Relaxed structures from a DFT study of the etch step *AlCl + *Cl → AlCl2(g) (the Al is an adatom, and takes Cl from the terrace) on NiAl(110) with 6.5 Cl per nm² on its terrace

They can include metastable forms and reference structures, such as a clean host or a free molecule. Learned potentials proposed many of the starting structures, and made any amorphous part.

A slab (Al33Cl7Ni32), relaxed in r2SCAN+rVV10 with the first 32 atoms held:
72
Lattice="11.4299 0 0 -5.7149 8.0822 0 0 0 22.5" pbc="T T F"
Al 1.429 0 6
Al 4.286 0 6
Al 7.144 0 6
Al 10.001 0 6
Ni 0 2.021 6
Ni 2.857 2.021 6
Ni 5.715 2.021 6
Ni 8.572 2.021 6
Al -1.429 4.041 6
Al 1.429 4.041 6
Al 4.286 4.041 6
Al 7.144 4.041 6
Ni -2.857 6.062 6
Ni 0 6.062 6
Ni 2.857 6.062 6
Ni 5.715 6.062 6
Ni 0 0 8.021
Ni 2.857 0 8.021
Ni 5.715 0 8.021
Ni 8.572 0 8.021
Al -1.429 2.021 8.021
Al 1.429 2.021 8.021
Al 4.286 2.021 8.021
Al 7.144 2.021 8.021
Ni -2.857 4.041 8.021
Ni 0 4.041 8.021
Ni 2.858 4.041 8.021
Ni 5.715 4.041 8.021
Al -4.286 6.062 8.021
Al -1.429 6.062 8.021
Al 1.429 6.062 8.021
Al 4.286 6.062 8.021
Al 4.272 0.002 9.953
Al 7.15 0.004 10.023
Ni 2.855 2.03 10.015
Al -1.407 4.035 10.011
Al 1.423 4.025 9.961
Al 4.292 4.037 10.002
Al 7.157 4.015 10.021
Ni 0.021 6.079 10.039
Al 4.284 8.045 10.048
Al -4.308 8.061 10.003
Ni -0.047 2.004 10.094
Ni 5.705 2.004 10.095
Ni 8.624 2.001 10.15
Ni 2.833 6.041 10.097
Ni 5.717 6.02 10.099
Ni -2.846 6.057 10.073
Ni -2.854 8.051 11.848
Ni -2.79 3.996 11.882
Ni 0.117 4.041 11.935
Ni 2.8 4.021 11.936
Ni 5.698 4.011 11.917
Ni -5.696 8.073 11.949
Ni -0.115 8.067 11.872
Ni 8.55 0.03 11.953
Al 1.432 1.946 12.001
Al 7.154 2.004 12.114
Al 4.207 2.102 12.09
Al -4.269 6.047 12.133
Al -1.379 5.973 12.073
Al 4.271 5.968 12.132
Al 1.401 6.098 12.125
Al -1.377 2.033 12.382
Cl 4.242 0.488 13.764
Al 1.483 3.947 13.866
Cl -2.754 5.349 13.909
Cl 5.531 6.827 13.936
Cl 6.348 3.018 13.981
Cl 2.141 7.275 14.002
Cl -1.354 2.081 14.568
Cl 1.664 3.987 15.934

A slab (Al33Cl7Ni32), relaxed in r2SCAN+rVV10 with the first 32 atoms held:
72
Lattice="11.4299 0 0 -5.7149 8.0822 0 0 0 22.5" pbc="T T F"
Al 1.429 0 6
Al 4.286 0 6
Al 7.144 0 6
Al 10.001 0 6
Ni 0 2.021 6
Ni 2.857 2.021 6
Ni 5.715 2.021 6
Ni 8.572 2.021 6
Al -1.429 4.041 6
Al 1.429 4.041 6
Al 4.286 4.041 6
Al 7.144 4.041 6
Ni -2.857 6.062 6
Ni 0 6.062 6
Ni 2.857 6.062 6
Ni 5.715 6.062 6
Ni 0 0 8.021
Ni 2.857 0 8.021
Ni 5.715 0 8.021
Ni 8.572 0 8.021
Al -1.429 2.021 8.021
Al 1.429 2.021 8.021
Al 4.286 2.021 8.021
Al 7.144 2.021 8.021
Ni -2.857 4.041 8.021
Ni 0 4.041 8.021
Ni 2.858 4.041 8.021
Ni 5.715 4.041 8.021
Al -4.286 6.062 8.021
Al -1.429 6.062 8.021
Al 1.429 6.062 8.021
Al 4.286 6.062 8.021
Al 7.146 -0.001 10.034
Al 10.02 0.011 10.018
Ni 2.831 2.025 10.023
Al -1.43 4.044 9.984
Al 4.27 4.032 10.025
Al 7.128 4.034 10.015
Al 1.44 4.06 9.961
Al -4.287 8.064 9.973
Al -1.425 8.074 10.002
Ni 0.018 2.025 10.053
Ni 5.706 2 10.089
Ni 8.583 2.03 10.088
Ni 0.014 6.039 10.071
Ni 5.665 6.05 10.133
Ni -2.859 6.063 10.072
Ni 2.893 6.073 10.132
Ni 5.641 0.012 11.932
Ni -2.812 4.02 11.87
Ni 0.042 4.022 11.905
Ni 5.666 4.055 11.904
Ni -5.643 8.02 11.901
Ni -2.838 8.073 11.874
Ni 2.928 8.069 11.907
Al 1.445 2.014 12.044
Ni 2.747 4.041 11.958
Al 4.245 2.047 12.104
Al 7.153 2.016 12.124
Al -1.388 2.083 12.123
Al -1.418 6.027 12.121
Al 7.144 5.997 12.077
Al 1.424 6.13 12.095
Al 4.258 6.013 12.407
Cl 1.282 0.522 13.833
Cl 8.896 1.146 13.93
Cl 5.833 2.828 13.923
Al 1.328 4.042 13.86
Cl -3.033 5.297 13.942
Cl 0.351 7.109 14.024
Cl 4.407 6.045 14.582
Cl 1.209 3.88 15.926

A slab (Al33Cl7Ni32), relaxed in r2SCAN+rVV10 with the first 32 atoms held:
72
Lattice="11.4299 0 0 -5.7149 8.0822 0 0 0 22.5" pbc="T T F"
Al 1.429 0 6
Al 4.286 0 6
Al 7.144 0 6
Al 10.001 0 6
Ni 0 2.021 6
Ni 2.857 2.021 6
Ni 5.715 2.021 6
Ni 8.572 2.021 6
Al -1.429 4.041 6
Al 1.429 4.041 6
Al 4.286 4.041 6
Al 7.144 4.041 6
Ni -2.857 6.062 6
Ni 0 6.062 6
Ni 2.857 6.062 6
Ni 5.715 6.062 6
Ni 0 0 8.021
Ni 2.857 0 8.021
Ni 5.715 0 8.021
Ni 8.572 0 8.021
Al -1.429 2.021 8.021
Al 1.429 2.021 8.021
Al 4.286 2.021 8.021
Al 7.144 2.021 8.021
Ni -2.857 4.041 8.021
Ni 0 4.041 8.021
Ni 2.858 4.041 8.021
Ni 5.715 4.041 8.021
Al -4.286 6.062 8.021
Al -1.429 6.062 8.021
Al 1.429 6.062 8.021
Al 4.286 6.062 8.021
Al 4.287 0 9.996
Al 7.145 0.015 9.997
Al 10.001 0 9.991
Ni 2.855 2.007 10.044
Al -1.418 4.042 10.005
Al 1.428 4.041 9.967
Al 4.275 4.039 10.004
Al 7.144 4.041 10.028
Ni 0.003 6.075 10.046
Al -4.288 8.066 9.997
Ni 0.001 2.036 10.081
Ni 5.704 2.042 10.114
Ni 8.591 2.011 10.116
Ni -2.845 6.04 10.113
Ni 2.856 6.045 10.082
Ni 5.695 6.07 10.115
Ni 2.869 0.014 11.884
Ni 8.59 0.043 11.878
Ni 2.783 4.003 11.937
Ni 5.656 4.017 11.897
Ni -2.798 4.064 11.899
Ni 0.074 4.078 11.94
Ni 5.696 8.039 11.878
Ni -0.012 8.068 11.886
Al 1.442 1.957 12.063
Al 1.416 6.124 12.067
Al 7.14 2.036 12.157
Al -1.38 2.06 12.188
Al 4.232 2.063 12.168
Al -1.375 6.019 12.168
Al 4.238 6.021 12.189
Al 7.147 6.045 12.152
Al 1.43 4.038 13.846
Cl 5.53 1.116 13.943
Cl -2.679 6.965 13.941
Cl 0.048 0.964 13.972
Cl 8.464 2.909 13.967
Cl 5.811 5.178 13.965
Cl 2.796 7.118 13.972
Cl 1.44 4.032 15.929

A slab (Al32Cl5Ni32), relaxed in r2SCAN+rVV10 with the first 32 atoms held:
69
Lattice="11.4299 0 0 -5.7149 8.0822 0 0 0 22.5" pbc="T T F"
Al 1.429 0 6
Al 4.286 0 6
Al 7.144 0 6
Al 10.001 0 6
Ni 0 2.021 6
Ni 2.857 2.021 6
Ni 5.715 2.021 6
Ni 8.572 2.021 6
Al -1.429 4.041 6
Al 1.429 4.041 6
Al 4.286 4.041 6
Al 7.144 4.041 6
Ni -2.857 6.062 6
Ni 0 6.062 6
Ni 2.857 6.062 6
Ni 5.715 6.062 6
Ni 0 0 8.021
Ni 2.857 0 8.021
Ni 5.715 0 8.021
Ni 8.572 0 8.021
Al -1.429 2.021 8.021
Al 1.429 2.021 8.021
Al 4.286 2.021 8.021
Al 7.144 2.021 8.021
Ni -2.857 4.041 8.021
Ni 0 4.041 8.021
Ni 2.858 4.041 8.021
Ni 5.715 4.041 8.021
Al -4.286 6.062 8.021
Al -1.429 6.062 8.021
Al 1.429 6.062 8.021
Al 4.286 6.062 8.021
Al 4.307 0.008 10.035
Al 7.137 0.021 10.007
Al 10.002 0.01 9.993
Al 1.433 4.049 9.974
Al -1.415 4.053 9.997
Al 4.27 4.053 10.006
Al 7.14 4.056 10.023
Ni 0.03 6.097 10.029
Ni 2.838 6.056 9.983
Al -4.298 8.077 10.018
Ni 0.02 2.037 10.069
Ni 2.846 1.991 10.053
Ni 8.58 2.03 10.06
Ni 5.7 2.053 10.113
Ni -2.846 6.057 10.099
Ni 5.693 6.083 10.098
Ni 8.578 0.011 11.862
Ni 2.845 0.06 11.889
Ni 5.659 4.034 11.89
Ni -2.8 4.078 11.888
Ni 0.052 4.069 11.868
Ni 2.792 4.059 11.888
Ni 5.655 8.072 11.908
Ni 0.078 8.059 11.958
Al -1.416 2.039 12.117
Al 7.156 2.029 12.127
Al -1.373 6.051 12.115
Al 4.215 6.079 12.137
Al 7.135 6.062 12.14
Al 1.437 2.074 12.181
Al 4.241 2.07 12.161
Al 1.463 6.067 12.164
Cl 8.488 2.891 13.939
Cl 5.69 5.174 13.944
Cl -2.76 6.938 13.906
Cl 0.208 1.121 13.981
Cl 5.393 1.173 13.989

A slab (Al32Cl5Ni32), relaxed in r2SCAN+rVV10 with the first 32 atoms held:
69
Lattice="11.4299 0 0 -5.7149 8.0822 0 0 0 22.5" pbc="T T F"
Al 1.429 0 6
Al 4.286 0 6
Al 7.144 0 6
Al 10.001 0 6
Ni 0 2.021 6
Ni 2.857 2.021 6
Ni 5.715 2.021 6
Ni 8.572 2.021 6
Al -1.429 4.041 6
Al 1.429 4.041 6
Al 4.286 4.041 6
Al 7.144 4.041 6
Ni -2.857 6.062 6
Ni 0 6.062 6
Ni 2.857 6.062 6
Ni 5.715 6.062 6
Ni 0 0 8.021
Ni 2.857 0 8.021
Ni 5.715 0 8.021
Ni 8.572 0 8.021
Al -1.429 2.021 8.021
Al 1.429 2.021 8.021
Al 4.286 2.021 8.021
Al 7.144 2.021 8.021
Ni -2.857 4.041 8.021
Ni 0 4.041 8.021
Ni 2.858 4.041 8.021
Ni 5.715 4.041 8.021
Al -4.286 6.062 8.021
Al -1.429 6.062 8.021
Al 1.429 6.062 8.021
Al 4.286 6.062 8.021
Al 1.441 0.018 10.035
Al 4.285 0.008 10.039
Al 7.132 0.003 9.983
Al 9.986 0.026 10.013
Ni 5.717 2.024 10.024
Ni 8.544 2.028 10.043
Al -1.44 4.05 9.994
Al 1.454 4.024 10.021
Al 4.297 4.05 10.012
Ni 0.007 6.066 10.037
Ni -0.004 2.036 10.082
Ni 2.885 2.02 10.054
Al 7.132 4.052 10.052
Ni -2.875 6.065 10.084
Ni 2.871 6.064 10.051
Ni 5.722 6.082 10.073
Ni 8.486 0.037 11.93
Ni 11.4 0.011 11.905
Ni 0.008 4.051 11.886
Ni 2.861 0.035 12.017
Ni 5.764 0.027 11.963
Ni -2.829 4.03 11.967
Ni 2.904 4 11.985
Ni 5.672 4.034 11.994
Al 1.442 5.963 12.002
Al -1.407 6.146 12.016
Al 4.292 6.166 12.038
Al 4.311 1.949 12.08
Al 9.96 1.99 12.068
Al 1.436 2.077 12.115
Al 7.126 2.124 12.077
Al 7.127 6.024 12.115
Cl -1.341 4.669 13.787
Cl 1.479 7.381 13.822
Cl 4.198 4.774 13.866
Cl -0.161 1.362 13.951
Cl -3.583 7.084 14.009

A slab (Al32Cl5Ni32), relaxed in r2SCAN+rVV10 with the first 32 atoms held:
69
Lattice="11.4299 0 0 -5.7149 8.0822 0 0 0 22.5" pbc="T T F"
Al 1.429 0 6
Al 4.286 0 6
Al 7.144 0 6
Al 10.001 0 6
Ni 0 2.021 6
Ni 2.857 2.021 6
Ni 5.715 2.021 6
Ni 8.572 2.021 6
Al -1.429 4.041 6
Al 1.429 4.041 6
Al 4.286 4.041 6
Al 7.144 4.041 6
Ni -2.857 6.062 6
Ni 0 6.062 6
Ni 2.857 6.062 6
Ni 5.715 6.062 6
Ni 0 0 8.021
Ni 2.857 0 8.021
Ni 5.715 0 8.021
Ni 8.572 0 8.021
Al -1.429 2.021 8.021
Al 1.429 2.021 8.021
Al 4.286 2.021 8.021
Al 7.144 2.021 8.021
Ni -2.857 4.041 8.021
Ni 0 4.041 8.021
Ni 2.858 4.041 8.021
Ni 5.715 4.041 8.021
Al -4.286 6.062 8.021
Al -1.429 6.062 8.021
Al 1.429 6.062 8.021
Al 4.286 6.062 8.021
Al -1.428 4.024 10.001
Al 1.455 4.049 10.035
Al 4.286 4.036 10.01
Al 7.117 4.05 10.034
Ni 2.881 6.072 10.019
Ni 5.69 6.071 10.02
Al -4.303 8.076 10.028
Al -1.428 8.057 9.985
Al 1.446 8.077 10.025
Al 10.001 0.011 10.057
Ni 0.026 2.031 10.074
Ni 2.858 2.001 10.069
Ni 5.714 2.002 10.068
Ni 8.546 2.031 10.074
Ni -2.861 6.052 10.054
Ni 0.005 6.052 10.054
Ni -2.876 4.068 11.94
Ni 0.019 4.067 11.941
Ni -2.846 8.068 11.897
Ni -0.006 8.069 11.894
Al 4.286 1.969 12.012
Al 10.001 1.961 12.002
Ni 2.904 4.079 11.988
Ni 5.666 4.081 11.989
Al -1.427 6.027 12.036
Al 1.467 6.003 12.049
Al 7.105 6.004 12.048
Ni -5.682 8.067 12.03
Ni 2.823 8.068 12.028
Al 1.455 2.088 12.09
Al 7.117 2.092 12.085
Al 4.284 6.15 12.074
Cl -1.433 3.427 13.777
Cl 4.293 3.299 13.874
Cl -1.446 7.34 13.893
Cl 0.96 0.936 13.996
Cl 7.596 0.933 13.991

A slab (Al32Cl5Ni32), relaxed in r2SCAN+rVV10 with the first 32 atoms held:
69
Lattice="11.4299 0 0 -5.7149 8.0822 0 0 0 22.5" pbc="T T F"
Al 1.429 0 6
Al 4.286 0 6
Al 7.144 0 6
Al 10.001 0 6
Ni 0 2.021 6
Ni 2.857 2.021 6
Ni 5.715 2.021 6
Ni 8.572 2.021 6
Al -1.429 4.041 6
Al 1.429 4.041 6
Al 4.286 4.041 6
Al 7.144 4.041 6
Ni -2.857 6.062 6
Ni 0 6.062 6
Ni 2.857 6.062 6
Ni 5.715 6.062 6
Ni 0 0 8.021
Ni 2.857 0 8.021
Ni 5.715 0 8.021
Ni 8.572 0 8.021
Al -1.429 2.021 8.021
Al 1.429 2.021 8.021
Al 4.286 2.021 8.021
Al 7.144 2.021 8.021
Ni -2.857 4.041 8.021
Ni 0 4.041 8.021
Ni 2.858 4.041 8.021
Ni 5.715 4.041 8.021
Al -4.286 6.062 8.021
Al -1.429 6.062 8.021
Al 1.429 6.062 8.021
Al 4.286 6.062 8.021
Al 1.428 0.007 10.02
Al 4.312 0.03 10.002
Al 7.144 0.036 10.048
Al 9.979 0.025 10.012
Ni 2.871 2.049 10.046
Ni 5.722 2.062 10.043
Ni 8.572 2.052 10.043
Al -1.435 4.08 10.03
Al 1.418 4.052 9.968
Al 4.289 4.084 10.034
Al 7.146 4.092 10.037
Ni 0.023 6.08 10.026
Ni -0.024 2.037 10.056
Ni -2.833 6.098 10.085
Ni 2.842 6.075 10.06
Ni 5.69 6.094 10.106
Ni 11.407 0.012 11.937
Ni 2.898 0.051 11.905
Ni 0.044 4.091 11.922
Ni 2.756 4.086 11.901
Ni 5.702 0.029 11.989
Ni 8.578 0.024 11.988
Al 1.421 1.949 11.997
Al 4.307 2.139 12.03
Ni -2.867 4.059 11.983
Ni 5.742 4.062 11.985
Al -1.454 2.135 12.059
Al 7.147 2.054 12.06
Al -1.387 6.052 12.08
Al 4.247 6.052 12.123
Al -4.259 6.166 12.101
Al 1.414 6.186 12.081
Cl 1.459 3.383 13.806
Cl 10.118 0.705 13.857
Cl 4.176 0.761 13.857
Cl 5.133 5.119 14.034
Cl -2.803 5.388 13.962

A slab (Al32Cl5Ni32), relaxed in r2SCAN+rVV10 with the first 32 atoms held:
69
Lattice="11.4299 0 0 -5.7149 8.0822 0 0 0 22.5" pbc="T T F"
Al 1.429 0 6
Al 4.286 0 6
Al 7.144 0 6
Al 10.001 0 6
Ni 0 2.021 6
Ni 2.857 2.021 6
Ni 5.715 2.021 6
Ni 8.572 2.021 6
Al -1.429 4.041 6
Al 1.429 4.041 6
Al 4.286 4.041 6
Al 7.144 4.041 6
Ni -2.857 6.062 6
Ni 0 6.062 6
Ni 2.857 6.062 6
Ni 5.715 6.062 6
Ni 0 0 8.021
Ni 2.857 0 8.021
Ni 5.715 0 8.021
Ni 8.572 0 8.021
Al -1.429 2.021 8.021
Al 1.429 2.021 8.021
Al 4.286 2.021 8.021
Al 7.144 2.021 8.021
Ni -2.857 4.041 8.021
Ni 0 4.041 8.021
Ni 2.858 4.041 8.021
Ni 5.715 4.041 8.021
Al -4.286 6.062 8.021
Al -1.429 6.062 8.021
Al 1.429 6.062 8.021
Al 4.286 6.062 8.021
Ni 8.587 2.013 10.018
Al -1.433 4.02 10.041
Al 1.413 4.007 9.978
Al 4.271 3.996 10.017
Al 7.157 4.029 10.037
Ni -0.002 6.041 10.012
Ni 2.875 6.024 10.031
Al -1.422 8.06 9.995
Al 1.454 8.07 10.013
Al 4.282 8.055 10.01
Ni 0.008 1.993 10.062
Ni 2.825 1.989 10.087
Ni 5.727 1.996 10.067
Ni -2.85 6.05 10.105
Ni 5.7 6.026 10.104
Al -4.302 8.044 10.055
Ni 0.037 4.024 11.95
Ni 5.695 4.016 11.914
Ni 2.755 4.055 11.921
Ni 0.042 8.059 11.899
Ni 8.585 0.006 11.975
Al 4.282 2.013 12.041
Al -1.444 2.061 12.046
Ni 8.572 3.992 12.028
Al 1.432 6.1 11.982
Ni -2.809 8.069 11.95
Ni 5.639 8.068 11.994
Al 1.408 1.858 12.128
Al 7.169 1.949 12.084
Al 4.248 5.934 12.085
Al -1.367 5.954 12.066
Al -4.3 6.089 12.11
Cl -1.402 7.488 13.795
Cl 1.577 3.383 13.857
Cl 4.313 7.369 13.884
Cl 5.317 2.778 13.958
Cl 7.806 5.027 14.013

A slab (Al32Cl5Ni32), relaxed in r2SCAN+rVV10 with the first 32 atoms held:
69
Lattice="11.4299 0 0 -5.7149 8.0822 0 0 0 22.5" pbc="T T F"
Al 1.429 0 6
Al 4.286 0 6
Al 7.144 0 6
Al 10.001 0 6
Ni 0 2.021 6
Ni 2.857 2.021 6
Ni 5.715 2.021 6
Ni 8.572 2.021 6
Al -1.429 4.041 6
Al 1.429 4.041 6
Al 4.286 4.041 6
Al 7.144 4.041 6
Ni -2.857 6.062 6
Ni 0 6.062 6
Ni 2.857 6.062 6
Ni 5.715 6.062 6
Ni 0 0 8.021
Ni 2.857 0 8.021
Ni 5.715 0 8.021
Ni 8.572 0 8.021
Al -1.429 2.021 8.021
Al 1.429 2.021 8.021
Al 4.286 2.021 8.021
Al 7.144 2.021 8.021
Ni -2.857 4.041 8.021
Ni 0 4.041 8.021
Ni 2.858 4.041 8.021
Ni 5.715 4.041 8.021
Al -4.286 6.062 8.021
Al -1.429 6.062 8.021
Al 1.429 6.062 8.021
Al 4.286 6.062 8.021
Ni 8.553 1.992 10.039
Al -1.414 4.026 10.026
Al 1.402 4.031 10.02
Al 4.302 4.014 9.97
Al 7.142 4.011 10.023
Ni -2.876 6.05 10.04
Al -4.28 8.06 9.98
Al -1.43 8.056 10.049
Al 4.293 8.065 10
Ni 0.001 1.998 10.062
Ni 2.851 2.005 10.051
Ni 5.722 2.003 10.122
Ni 2.858 6.038 10.052
Ni 5.748 6.041 10.058
Ni -0.015 6.059 10.061
Al 1.42 8.067 10.051
Ni 2.893 4.052 11.83
Ni 0.04 0.01 11.884
Ni 8.642 0.031 11.921
Ni -2.839 4.014 11.915
Ni 5.695 4.031 11.939
Ni -0.021 4.089 12.018
Al 4.307 6.077 12.015
Ni -0.022 8.014 12.018
Ni -2.916 8.069 11.952
Al 4.24 1.911 12.072
Al 9.986 2.021 12.067
Al 1.418 2.052 12.056
Al 7.161 5.915 12.138
Al -1.452 6.036 12.11
Al 1.443 6.038 12.078
Al 7.193 2.058 12.185
Cl 4.15 3.457 13.778
Cl -4.407 7.495 13.831
Cl 3.019 6.751 13.91
Cl 6.326 0.958 14.021
Cl 0.523 2.899 14.006

A slab (Al33Cl7Ni32), relaxed in r2SCAN+rVV10 with the first 32 atoms held:
72
Lattice="11.4299 0 0 -5.7149 8.0822 0 0 0 22.5" pbc="T T F"
Al 1.429 0 6
Al 4.286 0 6
Al 7.144 0 6
Al 10.001 0 6
Ni 0 2.021 6
Ni 2.857 2.021 6
Ni 5.715 2.021 6
Ni 8.572 2.021 6
Al -1.429 4.041 6
Al 1.429 4.041 6
Al 4.286 4.041 6
Al 7.144 4.041 6
Ni -2.857 6.062 6
Ni 0 6.062 6
Ni 2.857 6.062 6
Ni 5.715 6.062 6
Ni 0 0 8.021
Ni 2.857 0 8.021
Ni 5.715 0 8.021
Ni 8.572 0 8.021
Al -1.429 2.021 8.021
Al 1.429 2.021 8.021
Al 4.286 2.021 8.021
Al 7.144 2.021 8.021
Ni -2.857 4.041 8.021
Ni 0 4.041 8.021
Ni 2.858 4.041 8.021
Ni 5.715 4.041 8.021
Al -4.286 6.062 8.021
Al -1.429 6.062 8.021
Al 1.429 6.062 8.021
Al 4.286 6.062 8.021
Al 4.287 0 10.01
Al 7.143 0.025 10.003
Al 10.001 0 10.01
Al -1.396 4.04 10.01
Al 1.429 4.04 9.983
Al 4.253 4.04 10.01
Al 7.144 4.041 9.987
Al -4.286 8.056 10.003
Ni 0.014 2.005 10.061
Ni 2.843 2.005 10.061
Ni 5.694 2.032 10.095
Ni 8.593 2.032 10.095
Ni -2.834 6.049 10.093
Ni 5.692 6.049 10.093
Ni 0.016 6.077 10.061
Ni 2.842 6.077 10.062
Ni 0.003 0.023 11.904
Ni 2.854 0.023 11.902
Ni -2.808 4.041 11.859
Ni 5.665 4.041 11.858
Ni 0.003 8.058 11.905
Ni 2.854 8.058 11.904
Ni 0.096 4.04 11.97
Ni 2.76 4.04 11.969
Al 1.429 1.97 12.121
Al 7.143 2.024 12.11
Al 1.429 6.111 12.126
Al 7.144 6.059 12.1
Al -1.368 2.094 12.157
Al 4.225 2.095 12.158
Al -1.369 5.986 12.157
Al 4.226 5.986 12.158
Cl 7.143 4.022 13.727
Cl 5.462 1.132 13.916
Cl 8.823 1.133 13.915
Cl -2.614 6.938 13.913
Cl 5.469 6.939 13.914
Al 1.428 4.039 13.994
Cl 1.429 2.248 15.174
Cl 1.429 5.848 15.152

A slab (Al33Cl7Ni32), relaxed in r2SCAN+rVV10 with the first 32 atoms held:
72
Lattice="11.4299 0 0 -5.7149 8.0822 0 0 0 22.5" pbc="T T F"
Al 1.429 0 6
Al 4.286 0 6
Al 7.144 0 6
Al 10.001 0 6
Ni 0 2.021 6
Ni 2.857 2.021 6
Ni 5.715 2.021 6
Ni 8.572 2.021 6
Al -1.429 4.041 6
Al 1.429 4.041 6
Al 4.286 4.041 6
Al 7.144 4.041 6
Ni -2.857 6.062 6
Ni 0 6.062 6
Ni 2.857 6.062 6
Ni 5.715 6.062 6
Ni 0 0 8.021
Ni 2.857 0 8.021
Ni 5.715 0 8.021
Ni 8.572 0 8.021
Al -1.429 2.021 8.021
Al 1.429 2.021 8.021
Al 4.286 2.021 8.021
Al 7.144 2.021 8.021
Ni -2.857 4.041 8.021
Ni 0 4.041 8.021
Ni 2.858 4.041 8.021
Ni 5.715 4.041 8.021
Al -4.286 6.062 8.021
Al -1.429 6.062 8.021
Al 1.429 6.062 8.021
Al 4.286 6.062 8.021
Al 7.147 0.025 10.001
Al 10.007 0.011 10.036
Al -1.416 4.023 10.01
Al 1.425 4.039 9.956
Al 4.263 4.041 9.999
Al 7.146 4.046 10.015
Ni 0.001 6.052 10.017
Ni 2.867 6.079 10.029
Al -4.285 8.062 10.048
Al -1.431 8.08 9.968
Ni 0.035 2.006 10.099
Ni 2.827 2.013 10.064
Ni 5.692 2.019 10.084
Ni 8.587 2.043 10.11
Ni -2.831 6.066 10.097
Ni 5.693 6.051 10.118
Ni 2.941 0.01 11.925
Ni 5.692 0.009 11.862
Ni -2.828 4.04 11.91
Ni 0.099 4.035 11.939
Ni 2.741 4.06 11.911
Ni 5.663 4.065 11.866
Ni 2.811 8.074 11.918
Ni 0.001 0.004 11.965
Al 1.438 6.111 12.019
Al 7.125 2.02 12.134
Al 4.228 2.109 12.087
Al -1.339 5.948 12.099
Al -4.286 6.074 12.129
Al 1.443 1.934 12.229
Al -1.384 2.085 12.154
Al 4.212 6 12.187
Cl -1.384 7.564 13.772
Cl 8.69 1.268 13.94
Cl 5.561 2.742 13.939
Al 1.43 4.096 13.95
Cl -3.415 4.986 13.965
Cl 5.257 7.006 13.994
Cl 1.492 2.063 14.815
Cl 1.446 5.563 15.47
